Relaxed structures from a DFT study of an O vacancy near the interface of Hf0.5Zr0.5O2/SiO2 on Si(001)

They can include metastable forms and reference structures, such as a clean host or a free molecule. Learned potentials proposed many of the starting structures, and made any amorphous part.

A periodic cell (H4Hf17O129Si122Zr16, charge +2), relaxed in r2SCAN:
288
Lattice="10.8885 0 0 0 10.8885 0 1.0861 -0.355 38.0228" pbc="T T T"
O 2.843 2.755 0.193
O 8.316 8.132 0.245
Si 9.461 9.282 0.231
Si 4.028 3.872 0.259
Si 2.009 7.056 0.344
Si 1.583 1.746 0.395
Si 4.11 9.409 0.392
Si 7.514 1.813 0.535
Si 7.204 6.975 0.472
Si 9.191 3.598 0.574
Si 0.246 8.159 1.547
Si 2.831 0.068 1.613
Si 8.482 0.038 1.715
Si 5.678 2.796 1.655
Si 3.027 5.478 1.73
Si 5.634 8.21 1.735
Si 8.317 5.391 1.797
Si 0.092 2.78 1.854
Si 4.27 1.395 2.964
Si 9.784 6.807 2.984
Si 1.529 9.55 2.988
Si 7.033 9.585 3.03
Si 1.558 4.169 3.056
Si 4.341 6.826 3.118
Si 9.777 1.313 3.19
Si 6.927 4.12 3.153
Si 5.629 0.043 4.388
Si 2.926 2.751 4.387
Si 0.208 5.5 4.448
Si 2.909 8.21 4.398
Si 8.399 8.177 4.377
Si 0.253 -0.036 4.499
Si 8.345 2.725 4.457
Si 5.642 5.485 4.539
Si 1.598 1.387 5.793
Si 6.976 1.376 5.783
Si 4.249 4.099 5.798
Si 9.73 4.108 5.784
Si 1.563 6.858 5.779
Si 7.05 6.851 5.81
Si 9.729 9.512 5.79
Si 4.281 9.564 5.765
Si 8.355 0.007 7.128
Si 2.905 5.484 7.148
Si 2.944 0.034 7.182
Si 0.209 2.743 7.159
Si 5.63 2.746 7.152
Si 8.387 5.464 7.188
Si 5.652 8.209 7.162
Si 11.084 8.174 7.174
Si 4.307 1.402 8.534
Si 9.704 1.369 8.486
Si 1.562 4.133 8.507
Si 6.99 4.093 8.511
Si 4.279 6.824 8.504
Si 9.739 6.828 8.55
Si 1.555 9.542 8.508
Si 7.018 9.567 8.519
Si 11.04 -0.011 9.861
Si 5.686 0.055 9.898
Si 8.334 2.706 9.882
Si 2.952 2.804 9.872
Si 5.634 5.458 9.885
Si 11.104 5.468 9.912
Si 2.924 8.19 9.886
Si 8.355 8.191 9.904
Si 1.553 1.393 11.089
Si 9.682 4.097 11.184
Si 6.971 6.83 11.235
Si 4.335 9.553 11.191
Si 7.012 1.376 11.339
Si 4.314 4.124 11.309
Si 1.575 6.84 11.275
Si 9.684 9.549 11.296
Si 2.954 0.094 12.432
Si 11.055 2.681 12.455
Si 8.335 5.454 12.575
Si 5.646 8.206 12.635
Si 11.063 8.181 12.645
Si 5.678 2.77 12.731
Si 2.982 5.54 12.671
Si 8.3 -0.052 12.757
Si 1.513 4.075 13.734
Si 1.649 9.618 13.766
Si 9.765 1.348 13.922
Si 4.271 1.318 13.953
Si 9.648 6.811 13.973
Si 7.03 4.189 14.088
Si 4.292 6.951 14.107
Si 6.951 9.438 14.2
Si 2.615 2.541 15.085
Si 10.922 5.213 15.115
Si 0.533 0.225 15.179
Si 8.734 2.976 15.242
Si 3.233 8.791 15.286
Si 5.069 10.417 15.294
Si 6.085 6.01 15.362
Si 7.984 7.631 15.485
O 1.549 1.422 15.616
O 9.864 4.081 15.702
H 0.833 5.869 16.171
O 3.097 3.356 16.391
O 8.204 2.171 16.548
O 11.121 10.286 16.546
H 5.375 -0.024 16.68
O 2.39 8.669 16.708
O 5.383 5.701 16.808
O 8.624 7.858 16.996
Si 1.174 9.395 17.555
O 6.568 3.66 17.82
Si 7.89 2.744 18.047
Si 2.656 3.425 17.96
O 10.036 5.882 17.994
O 1.129 4.019 18.064
Si 5.426 4.763 18.132
O 11.046 8.291 18.145
Si 9.662 7.445 18.209
O 9.291 3.441 18.517
O 3.917 4.292 18.539
O 2.724 1.941 18.58
Si 10.553 4.488 18.672
O 1.873 10.314 18.681
O 7.382 1.581 19.013
O 6.01 5.615 19.358
Si 2.07 0.808 19.537
O 8.937 7.695 19.652
O 0.59 1.362 19.918
O 6.675 10.105 19.99
O 10.788 4.761 20.229
Si 7.536 0.581 20.275
O 9.146 0.32 20.373
O 2.949 0.587 20.863
Si 6.422 5.225 20.878
Si 10.391 1.07 21.06
O 7.871 4.57 21.105
Si 9.21 8.017 21.234
Hf 6.023 8.837 21.345
O 5.325 4.171 21.475
O 10.425 8.965 21.481
O 6.404 6.702 21.563
O 7.12 1.218 21.686
O 3.299 5.761 21.696
O 10.036 2.44 21.915
Zr 9.766 4.501 21.859
O 4.174 8.244 21.918
O 9.365 6.635 22.119
O 7.895 8.634 22.068
O 2.891 3.145 22.177
Si 3.927 4.368 22.234
O 1.577 7.683 22.159
O 11.007 0.287 22.341
Si 3.046 7.185 22.403
O 5.408 10.305 22.6
Hf 3.176 1.05 22.79
Zr 0.698 9.226 23.107
O 11.343 4.824 23.177
O 2.582 9.98 23.283
Zr 7.616 6.675 23.402
Hf 6.606 0.867 23.578
O 4.918 1.956 23.605
O 1.612 1.819 23.741
O 3.866 4.592 23.892
O 6.491 5.033 23.854
Hf 10.45 1.548 23.972
O 8.432 1.983 24.038
O 8.891 4.889 23.972
O 3.36 7.201 24.077
O 5.894 7.635 24.107
Hf 1.872 3.827 24.21
Zr 4.443 9.213 24.162
O 11.509 7.834 24.693
Zr 10.46 6.031 24.796
O 10.643 10.632 24.775
O 8.767 7.486 24.856
O 6.266 10.161 24.917
Hf 5.054 5.937 25.025
O 3.725 0.328 25.092
Zr 7.539 3.627 25.066
O 11.01 3.082 25.285
O 1.42 5.472 25.517
O 6.597 1.687 25.582
Zr 4.557 2.219 25.773
O 2.713 3.017 25.947
O 5.605 4.036 25.97
Hf 2.168 7.323 26.056
O 3.722 8.767 26.077
O 6.734 6.272 26.356
O 3.79 6.05 26.564
O 8.638 9.753 26.588
O 9.807 5.993 26.674
Hf 10.542 10.446 26.824
Zr 6.835 10.635 26.807
O 1.468 0.791 26.911
Hf 8.317 7.59 26.853
O 1.274 9.12 26.918
O 8.011 3.746 26.974
Zr 3.034 10.477 26.954
O 9.943 1.475 27.099
Hf 0.93 2.728 27.191
O 4.723 0.88 27.395
O 6.531 8.784 27.621
Zr 6.505 4.925 27.942
O 1.893 6.867 28.098
O 9.963 7.918 28.12
O 7.296 1.127 28.243
O 10.401 3.916 28.27
O 2.247 3.753 28.389
Hf 8.888 2.5 28.453
O 4.907 3.642 28.483
Zr 3.358 5.467 28.546
O 8.031 6.169 28.615
Hf 9.962 5.855 28.826
O 5.215 6.394 28.92
O 2.778 9.694 28.939
O 10.617 10.335 28.925
Zr 0.83 8.511 29.044
Zr 5.613 1.873 29.255
O 0.908 1.86 29.433
O 7.296 3.458 29.472
Hf 5.784 8.32 29.454
O 5.41 10.449 29.706
O 3.734 1.486 29.963
O 11.078 6.926 30.211
Hf 2.353 2.944 30.272
O 9.248 1.869 30.357
O 2.909 5.087 30.451
O 7.389 8.195 30.457
Hf 3.609 10.345 30.579
Zr 10.884 0.482 30.659
O 9.542 4.668 30.812
O 4.42 8.457 30.974
O 0.919 9.359 30.972
O 5.844 2.498 31.328
Zr 7.917 3.24 31.476
O 1.978 0.859 31.687
O 1.047 3.679 31.723
Si 10.577 4.503 32.029
Si 7.712 8.414 32.021
O 3.493 3.355 32.156
O 7.082 4.951 32.161
Hf 11.162 7.855 32.2
O 2.395 7.213 32.343
O 9.173 7.861 32.307
O 9.884 0.107 32.393
O 7.459 9.965 32.389
Zr 2.513 5.175 32.534
Si 4.832 2.593 32.596
O 11.22 5.81 32.716
O 7.798 1.717 32.754
O 3.23 9.837 32.781
O 6.506 7.608 32.856
Si 8.404 0.249 33.011
O 4.279 1.121 33.026
O 4.735 5.95 33.047
Hf 4.067 7.956 33.016
Si 2.767 0.473 33.071
O 9.769 3.592 33.151
Si 6.381 5.955 33.175
O 5.438 3.332 33.929
O 11.22 8.709 34.011
O 1.939 0.777 34.399
O 2.426 5.206 34.518
O 8.248 0.058 34.643
O 7.193 5.842 34.598
Si 9.987 3.441 34.795
O 3.424 7.634 34.906
O 11.509 2.887 35.167
O 8.804 2.512 35.364
O 3.487 2.552 35.448
Si 5.111 2.811 35.44
O 9.646 4.91 35.379
O 9.272 7.47 35.353
Si 10.771 8.14 35.429
Si 1.957 1.962 35.505
Si 8.498 6.061 35.538
Si 2.45 6.475 35.509
Si 7.809 1.252 35.626
O 6.199 1.595 35.63
O 11.84 7.005 35.867
O 5.433 3.825 36.698
O 10.801 9.242 36.677
O 1.859 1.281 36.991
O 2.89 5.896 36.986
O 8.143 0.789 37.145
O 7.879 5.999 37.057
H 5.839 9.625 37.206
H 10.793 3.692 37.291
O 4.107 7.916 37.981

A periodic cell (H4Hf17O129Si122Zr16), relaxed in r2SCAN:
288
Lattice="10.8885 0 0 0 10.8885 0 1.0861 -0.355 38.0228" pbc="T T T"
O 2.853 2.734 0.142
O 8.317 8.118 0.198
Si 4.034 3.858 0.288
Si 9.463 9.272 0.263
Si 1.593 1.734 0.416
Si 2.008 7.052 0.384
Si 4.105 9.393 0.42
Si 7.205 6.971 0.497
Si 7.512 1.802 0.573
Si 9.184 3.582 0.603
Si 0.243 8.151 1.546
Si 2.828 0.056 1.616
Si 8.486 0.023 1.718
Si 5.675 2.786 1.656
Si 3.033 5.466 1.726
Si 5.635 8.198 1.741
Si 8.312 5.388 1.8
Si 0.103 2.768 1.852
Si 4.271 1.383 2.98
Si 9.784 6.799 3.002
Si 1.53 9.537 3.002
Si 7.033 9.576 3.049
Si 1.56 4.162 3.073
Si 4.345 6.81 3.133
Si 9.785 1.301 3.197
Si 6.929 4.109 3.163
Si 5.627 0.031 4.387
Si 2.927 2.743 4.381
Si 8.35 2.711 4.446
Si 0.213 5.494 4.445
Si 2.912 8.195 4.391
Si 8.4 8.17 4.374
Si 5.649 5.475 4.54
Si 0.257 10.844 4.498
Si 1.605 1.379 5.799
Si 6.979 1.368 5.786
Si 4.25 4.089 5.803
Si 9.732 4.097 5.784
Si 7.056 6.844 5.82
Si 1.565 6.852 5.787
Si 4.282 9.55 5.772
Si 9.731 9.504 5.796
Si 8.358 0.001 7.117
Si 0.212 2.735 7.146
Si 5.633 2.738 7.14
Si 2.908 5.477 7.137
Si 2.948 0.025 7.173
Si 8.394 5.454 7.178
Si 5.654 8.2 7.154
Si 11.088 8.168 7.166
Si 4.312 1.394 8.533
Si 9.709 1.362 8.484
Si 1.565 4.125 8.504
Si 6.993 4.084 8.508
Si 4.28 6.814 8.504
Si 1.557 9.536 8.509
Si 7.023 9.561 8.518
Si 9.746 6.819 8.55
Si 11.045 -0.015 9.847
Si 5.692 0.048 9.884
Si 8.337 2.7 9.862
Si 2.955 2.796 9.855
Si 5.638 5.45 9.869
Si 11.11 5.46 9.9
Si 2.928 8.182 9.87
Si 8.361 8.186 9.889
Si 1.556 1.39 11.085
Si 9.687 4.086 11.177
Si 6.975 6.822 11.226
Si 4.335 9.551 11.185
Si 7.019 1.371 11.33
Si 4.316 4.117 11.3
Si 1.579 6.833 11.271
Si 9.69 9.543 11.289
Si 2.958 0.089 12.409
Si 11.057 2.676 12.436
Si 8.34 5.451 12.55
Si 5.648 8.198 12.613
Si 11.071 8.179 12.626
Si 8.308 -0.053 12.738
Si 5.681 2.764 12.708
Si 2.987 5.532 12.655
Si 1.519 4.064 13.727
Si 1.652 9.62 13.762
Si 4.273 1.315 13.937
Si 9.77 1.349 13.921
Si 9.654 6.806 13.957
Si 7.037 4.184 14.072
Si 4.301 6.943 14.1
Si 6.955 9.433 14.181
Si 2.622 2.527 15.063
Si 10.92 5.206 15.087
Si 0.54 0.227 15.156
Si 8.737 2.983 15.211
Si 6.097 6.004 15.331
Si 3.241 8.781 15.257
Si 5.069 10.405 15.265
Si 7.987 7.627 15.454
O 1.56 1.417 15.633
O 9.863 4.084 15.716
H 0.823 5.861 16.154
O 3.112 3.34 16.384
O 8.205 2.187 16.539
O 11.122 10.298 16.545
H 5.365 -0.04 16.659
O 2.402 8.672 16.703
O 5.416 5.69 16.803
O 8.623 7.849 16.99
Si 1.181 9.398 17.525
Si 2.669 3.42 17.938
O 6.573 3.646 17.882
Si 7.907 2.739 18.032
O 10.045 5.885 18.017
O 1.142 4.013 18.071
Si 5.431 4.764 18.12
O 11.051 8.3 18.144
Si 9.668 7.452 18.186
O 9.302 3.434 18.533
O 3.922 4.293 18.536
O 2.733 1.947 18.593
Si 10.564 4.482 18.657
O 1.87 10.308 18.682
O 7.427 1.557 19.003
O 5.996 5.624 19.365
Si 2.07 0.802 19.52
O 8.951 7.702 19.65
O 0.592 1.359 19.922
O 6.683 10.104 20.002
O 10.798 4.743 20.229
Si 7.546 0.581 20.275
O 9.15 0.301 20.419
O 2.941 0.585 20.863
Si 6.418 5.22 20.871
Si 10.404 1.065 21.068
O 7.869 4.574 21.12
Si 9.217 8.01 21.228
Hf 6.031 8.825 21.336
O 5.327 4.165 21.484
O 10.422 8.963 21.512
O 6.397 6.692 21.574
O 7.111 1.228 21.681
O 3.302 5.76 21.705
Zr 9.776 4.497 21.843
O 10.046 2.432 21.931
O 4.178 8.244 21.933
O 9.374 6.628 22.12
O 7.896 8.618 22.067
O 2.887 3.147 22.184
Si 3.928 4.365 22.238
O 1.582 7.68 22.173
O 11.036 0.289 22.35
Si 3.051 7.184 22.413
O 5.428 10.289 22.602
Hf 3.17 1.047 22.777
Zr 0.704 9.226 23.119
O 11.345 4.818 23.183
O 2.593 9.979 23.292
Zr 7.621 6.661 23.394
Hf 6.608 0.864 23.57
O 4.915 1.943 23.602
O 1.621 1.817 23.755
O 3.87 4.588 23.897
O 6.494 5.024 23.862
Hf 10.458 1.548 23.976
O 8.437 1.973 24.043
O 8.894 4.884 23.981
O 3.366 7.197 24.086
O 5.901 7.626 24.117
Hf 1.876 3.825 24.217
Zr 4.455 9.208 24.165
O 11.511 7.833 24.705
Zr 10.462 6.029 24.798
O 10.647 10.63 24.782
O 8.765 7.478 24.857
O 6.274 10.159 24.921
Hf 5.061 5.931 25.034
O 3.735 0.32 25.108
Zr 7.544 3.622 25.07
O 11.016 3.076 25.294
O 1.423 5.471 25.522
O 6.599 1.684 25.58
Zr 4.559 2.209 25.774
O 2.719 3.015 25.955
O 5.609 4.029 25.977
Hf 2.174 7.318 26.066
O 3.73 8.761 26.084
O 6.736 6.27 26.367
O 3.794 6.044 26.569
O 8.646 9.749 26.593
O 9.813 5.993 26.678
Hf 10.55 10.441 26.834
Zr 6.842 10.635 26.81
O 1.477 0.785 26.915
Hf 8.323 7.584 26.857
O 1.282 9.116 26.928
O 8.018 3.744 26.977
Zr 3.042 10.469 26.967
O 9.95 1.47 27.109
Hf 0.939 2.722 27.205
O 4.732 0.878 27.401
O 6.533 8.789 27.627
Zr 6.513 4.92 27.951
O 1.906 6.868 28.106
O 9.968 7.917 28.125
O 7.303 1.129 28.244
O 10.408 3.917 28.271
O 2.255 3.753 28.393
Hf 8.897 2.5 28.464
O 4.915 3.646 28.493
Zr 3.367 5.464 28.562
O 8.037 6.169 28.62
Hf 9.97 5.853 28.839
O 5.225 6.395 28.925
O 10.624 10.333 28.931
O 2.785 9.697 28.955
Zr 0.835 8.508 29.06
Zr 5.622 1.873 29.27
O 0.916 1.86 29.43
O 7.306 3.459 29.477
Hf 5.786 8.323 29.465
O 5.423 10.46 29.719
O 3.739 1.49 29.96
O 11.089 6.919 30.211
Hf 2.358 2.946 30.284
O 9.262 1.87 30.358
O 2.917 5.082 30.456
O 7.391 8.192 30.461
Hf 3.622 10.351 30.597
Zr 10.893 0.48 30.671
O 9.552 4.672 30.811
O 4.426 8.462 30.977
O 0.911 9.355 30.983
O 5.843 2.509 31.33
Zr 7.923 3.244 31.494
O 1.981 0.857 31.684
O 1.048 3.675 31.726
Si 10.579 4.501 32.036
Si 7.718 8.406 32.028
O 3.495 3.35 32.162
O 7.082 4.955 32.158
Hf 11.171 7.856 32.232
O 2.402 7.208 32.344
O 9.18 7.848 32.294
O 9.886 0.11 32.394
O 7.472 9.957 32.391
Si 4.836 2.591 32.609
Zr 2.519 5.17 32.562
O 7.796 1.704 32.731
O 11.227 5.807 32.719
O 3.222 9.832 32.778
O 6.51 7.604 32.86
Si 8.406 0.245 33.024
O 4.285 1.105 32.994
O 4.739 5.948 33.049
Hf 4.066 7.951 33.041
Si 2.767 0.471 33.078
O 9.762 3.592 33.147
Si 6.386 5.951 33.19
O 5.442 3.324 33.936
O 11.205 8.718 34.019
O 1.938 0.776 34.396
O 2.438 5.213 34.525
O 8.246 0.061 34.645
O 7.197 5.835 34.6
Si 9.986 3.438 34.807
O 3.419 7.631 34.904
O 11.512 2.881 35.146
O 8.792 2.509 35.337
O 9.265 7.468 35.332
O 3.486 2.548 35.414
O 9.646 4.912 35.366
Si 1.96 1.955 35.523
Si 5.113 2.808 35.465
Si 2.449 6.474 35.541
Si 10.759 8.147 35.452
O 6.198 1.582 35.618
Si 8.496 6.06 35.563
Si 7.809 1.248 35.651
O 11.829 6.995 35.834
O 5.438 3.82 36.705
O 10.806 9.238 36.688
O 1.867 1.271 36.99
O 2.88 5.902 37.001
O 7.876 5.995 37.063
O 8.158 0.793 37.152
H 5.838 9.608 37.23
H 10.755 3.647 37.296
O 4.106 7.904 37.968

A periodic cell (H4Hf17O129Si122Zr16), relaxed in HSE06:
288
Lattice="10.8885 0 0 0 10.8885 0 1.0861 -0.355 38.0228" pbc="T T T"
O 2.852 2.723 0.168
O 8.315 8.114 0.224
Si 4.029 3.846 0.299
Si 9.461 9.264 0.274
Si 1.593 1.724 0.428
Si 2.004 7.053 0.385
Si 4.1 9.393 0.439
Si 7.201 6.971 0.507
Si 7.505 1.796 0.588
Si 9.171 3.572 0.63
Si 2.823 0.053 1.634
Si 0.239 8.145 1.555
Si 8.48 0.014 1.724
Si 5.668 2.779 1.671
Si 3.024 5.46 1.726
Si 8.302 5.384 1.812
Si 5.629 8.192 1.753
Si 0.098 2.758 1.861
Si 4.264 1.379 2.993
Si 9.778 6.794 3.008
Si 1.522 9.531 3.011
Si 1.554 4.158 3.076
Si 4.337 6.802 3.137
Si 7.028 9.571 3.056
Si 9.778 1.293 3.201
Si 6.919 4.106 3.171
Si 5.622 0.025 4.392
Si 2.919 2.741 4.385
Si 8.344 2.707 4.445
Si 0.207 5.488 4.447
Si 2.906 8.19 4.393
Si 8.395 8.164 4.378
Si 5.639 5.47 4.546
Si 0.249 10.838 4.504
Si 1.597 1.376 5.799
Si 6.973 1.365 5.785
Si 4.242 4.085 5.806
Si 9.726 4.092 5.783
Si 1.559 6.847 5.786
Si 7.049 6.84 5.821
Si 4.275 9.545 5.773
Si 9.723 9.499 5.799
Si 8.351 -0.002 7.114
Si 0.204 2.732 7.143
Si 5.627 2.733 7.138
Si 2.9 5.475 7.135
Si 2.942 0.021 7.17
Si 8.387 5.449 7.175
Si 5.648 8.197 7.151
Si 11.082 8.163 7.164
Si 4.305 1.39 8.529
Si 9.703 1.359 8.479
Si 1.557 4.122 8.498
Si 6.986 4.08 8.502
Si 4.273 6.812 8.499
Si 9.74 6.814 8.545
Si 1.552 9.532 8.503
Si 7.016 9.559 8.513
Si 11.039 -0.019 9.836
Si 2.949 2.794 9.846
Si 5.686 0.045 9.877
Si 8.33 2.697 9.855
Si 5.631 5.446 9.858
Si 11.105 5.457 9.892
Si 2.923 8.181 9.863
Si 8.354 8.182 9.879
Si 1.549 1.386 11.072
Si 9.681 4.084 11.166
Si 6.967 6.819 11.212
Si 4.33 9.548 11.177
Si 7.012 1.369 11.321
Si 4.31 4.116 11.288
Si 1.575 6.831 11.261
Si 9.684 9.54 11.276
Si 2.953 0.089 12.395
Si 11.05 2.672 12.419
Si 8.332 5.451 12.532
Si 2.985 5.533 12.642
Si 5.644 8.193 12.601
Si 11.064 8.177 12.609
Si 8.301 -0.058 12.722
Si 5.674 2.765 12.694
Si 1.514 4.063 13.703
Si 1.648 9.617 13.742
Si 4.266 1.315 13.922
Si 9.761 1.345 13.903
Si 9.645 6.804 13.937
Si 7.031 4.187 14.052
Si 4.3 6.943 14.09
Si 6.952 9.425 14.163
Si 2.611 2.528 15.044
Si 0.535 0.225 15.13
Si 10.908 5.201 15.059
Si 8.726 2.981 15.19
Si 3.24 8.784 15.235
Si 5.067 10.4 15.237
Si 6.101 6.007 15.32
Si 7.988 7.627 15.444
O 1.549 1.417 15.595
O 9.85 4.082 15.678
H 0.802 5.848 16.134
O 3.079 3.341 16.37
O 8.197 2.191 16.521
O 11.128 10.304 16.522
H 5.365 -0.051 16.631
O 2.408 8.687 16.684
O 5.44 5.686 16.797
O 8.628 7.847 16.979
Si 1.187 9.411 17.504
Si 2.655 3.432 17.926
O 6.558 3.625 17.875
Si 7.905 2.738 18.015
O 10.057 5.904 18.023
O 1.136 4.035 18.081
Si 5.433 4.756 18.11
O 11.056 8.315 18.122
Si 9.676 7.468 18.179
O 9.29 3.456 18.501
O 3.917 4.298 18.508
O 2.712 1.963 18.587
Si 10.554 4.494 18.657
O 1.87 10.321 18.662
O 7.451 1.556 18.996
O 5.998 5.6 19.363
Si 2.058 0.811 19.507
O 8.975 7.727 19.648
O 0.577 1.349 19.918
O 6.679 10.112 20.002
O 10.758 4.728 20.234
Si 7.543 0.586 20.275
O 9.142 0.302 20.444
O 2.93 0.604 20.848
Si 6.404 5.215 20.877
Si 10.401 1.067 21.075
O 7.848 4.568 21.148
Si 9.21 8.005 21.235
Hf 6.024 8.824 21.328
O 5.302 4.179 21.492
O 6.383 6.689 21.57
O 10.398 8.958 21.573
O 7.094 1.235 21.674
O 3.283 5.782 21.718
O 10.043 2.434 21.936
Zr 9.754 4.497 21.852
O 4.178 8.256 21.937
O 9.349 6.615 22.111
O 7.881 8.599 22.06
O 2.87 3.173 22.194
Si 3.909 4.388 22.247
O 1.586 7.716 22.18
O 11.043 0.297 22.353
Si 3.048 7.209 22.421
O 5.452 10.271 22.616
Hf 3.139 1.065 22.763
Zr 0.71 9.244 23.134
O 11.306 4.819 23.196
O 2.604 9.997 23.295
Zr 7.603 6.662 23.39
Hf 6.598 0.875 23.565
O 4.886 1.926 23.596
O 1.605 1.84 23.748
O 3.857 4.607 23.902
O 6.484 5.037 23.88
Hf 10.45 1.566 23.977
O 8.425 1.996 24.049
O 8.874 4.9 23.992
O 3.362 7.223 24.091
O 5.894 7.63 24.124
Hf 1.859 3.844 24.227
Zr 4.456 9.222 24.173
O 11.494 7.849 24.702
Zr 10.443 6.048 24.793
O 8.746 7.474 24.849
O 10.646 10.65 24.784
O 6.253 10.183 24.94
Hf 5.052 5.939 25.048
O 3.722 0.328 25.132
Zr 7.522 3.636 25.078
O 11.018 3.076 25.305
O 1.4 5.495 25.509
O 6.578 1.708 25.56
Zr 4.543 2.204 25.757
O 2.715 3.024 25.95
O 5.594 4.035 25.988
Hf 2.163 7.335 26.068
O 3.713 8.783 26.081
O 6.719 6.281 26.383
O 3.772 6.059 26.572
O 8.637 9.769 26.59
O 9.806 6.014 26.67
Zr 6.843 -0.239 26.812
Hf 10.549 10.457 26.835
O 1.476 0.791 26.924
Hf 8.316 7.594 26.853
O 1.28 9.132 26.933
O 7.997 3.76 26.976
Zr 3.036 10.482 26.973
O 9.952 1.482 27.121
Hf 0.94 2.729 27.215
O 4.718 0.913 27.399
O 6.537 8.818 27.628
Zr 6.509 4.936 27.957
O 1.909 6.89 28.111
O 9.969 7.929 28.116
O 7.281 1.156 28.232
O 10.399 3.931 28.267
O 2.255 3.776 28.392
Hf 8.886 2.516 28.459
O 4.921 3.682 28.527
Zr 3.365 5.486 28.564
O 8.035 6.181 28.612
Hf 9.968 5.872 28.827
O 5.215 6.418 28.916
O 10.628 10.342 28.928
O 2.78 9.713 28.956
Zr 0.829 8.523 29.054
Zr 5.613 1.899 29.265
O 0.923 1.875 29.438
O 7.306 3.471 29.482
Hf 5.785 8.346 29.464
O 5.413 10.475 29.701
O 3.746 1.512 29.965
O 11.081 6.94 30.197
O 9.261 1.875 30.343
Hf 2.364 2.97 30.281
O 2.906 5.102 30.448
O 7.388 8.222 30.462
Hf 3.622 10.372 30.594
Zr 10.891 0.493 30.657
O 9.559 4.663 30.829
O 4.435 8.49 30.98
O 0.899 9.366 30.969
O 5.854 2.511 31.332
Zr 7.927 3.254 31.488
O 1.976 0.858 31.68
O 1.068 3.692 31.735
Si 10.593 4.505 32.048
Si 7.728 8.424 32.024
O 3.514 3.384 32.145
O 7.091 4.949 32.177
Hf 11.175 7.869 32.227
O 2.415 7.22 32.342
O 9.188 7.865 32.279
O 9.894 0.125 32.373
O 7.485 9.97 32.401
Si 4.838 2.606 32.603
Zr 2.527 5.19 32.554
O 7.823 1.722 32.719
O 11.245 5.82 32.702
O 3.229 9.849 32.775
O 6.53 7.612 32.854
Si 8.423 0.262 33.018
O 4.271 1.127 32.981
O 4.758 5.972 33.048
Hf 4.077 7.966 33.04
Si 2.762 0.483 33.074
O 9.796 3.603 33.17
Si 6.403 5.963 33.193
O 5.434 3.321 33.941
O 11.197 8.719 34.021
O 1.938 0.789 34.393
O 2.455 5.239 34.509
O 8.267 0.082 34.639
O 7.209 5.854 34.605
Si 10.005 3.445 34.827
O 3.435 7.648 34.902
O 11.526 2.886 35.178
O 8.812 2.511 35.346
O 9.279 7.465 35.345
O 3.495 2.535 35.429
O 9.647 4.912 35.387
Si 1.968 1.949 35.536
Si 5.119 2.799 35.469
Si 2.466 6.491 35.533
Si 10.767 8.149 35.457
O 6.215 1.585 35.608
Si 8.502 6.065 35.575
Si 7.825 1.257 35.654
O 11.848 7.008 35.827
O 5.439 3.797 36.719
O 10.808 9.226 36.702
O 1.881 1.255 36.997
O 2.89 5.919 36.994
O 7.876 6.005 37.071
O 8.16 0.807 37.157
H 10.731 3.633 37.318
H 5.832 9.611 37.251
O 4.098 7.911 37.992
